Relaxed surfaces of Si2SeO3 (Ima2)

Miller indices refer to the conventional cell with roughly a = 12.7 Å, b = 7.0 Å, c = 5.0 Å. A slab's termination, or an adsorbate's site, needn't be the most stable one. Unless it was free, the lattice is the bulk crystal's, which may come from another functional.

A (110) slab (24 O, 8 Se and 16 Si atoms), relaxed in r2SCAN+rVV10 with the first 14 atoms held:
48
Lattice="7.4991 0 0 -3.236 9.3057 0 0 0 26.5266" pbc="T T F"
O 0.889 4.22 11.409
O -0.729 8.873 11.409
Si 1.681 2.863 11.797
Si 0.063 7.516 11.797
Se 3.9 3.136 12.019
Se 2.283 7.789 12.019
O 1.226 2.369 13.263
O -0.392 7.022 13.263
Se 6.151 1.311 14.508
Se 4.533 5.964 14.508
Si 0.563 2.474 14.73
Si -1.055 7.127 14.73
O 0.342 4.03 15.117
O -1.276 8.683 15.117
O 5.362 1.098 6.996
Se 2.541 0.048 8.16
Se 0.92 4.733 8.201
Si 4.546 1.238 8.275
O 4.091 2.773 8.782
O 2.572 7.503 8.886
Si 2.562 5.937 8.975
O 3.855 5.256 9.562
O 5.298 0.696 9.69
Si 4.488 3.76 9.952
Si 2.883 8.689 10.025
O 6.086 4.018 10.067
O -3.028 8.802 10.143
Si 1.656 0.248 10.177
Si -0.076 4.856 10.284
O 1.329 1.774 10.67
O -0.357 6.379 10.703
O 1.555 1.85 15.837
O -0.061 6.486 15.843
Si 0.693 5.131 16.245
Si 2.215 0.437 16.346
O 3.827 0.675 16.397
O 2.258 5.366 16.446
Si 3.585 6.299 16.515
Si 5.233 1.41 16.564
O 3.348 7.827 16.824
O 4.876 3.003 16.966
Si 5.499 4.307 17.575
O 6.158 0.881 17.742
O 4.55 5.56 17.651
Si 3.564 8.728 18.247
Se 0.031 4.411 18.34
Se -1.628 9.076 18.368
O 3.048 8.043 19.507
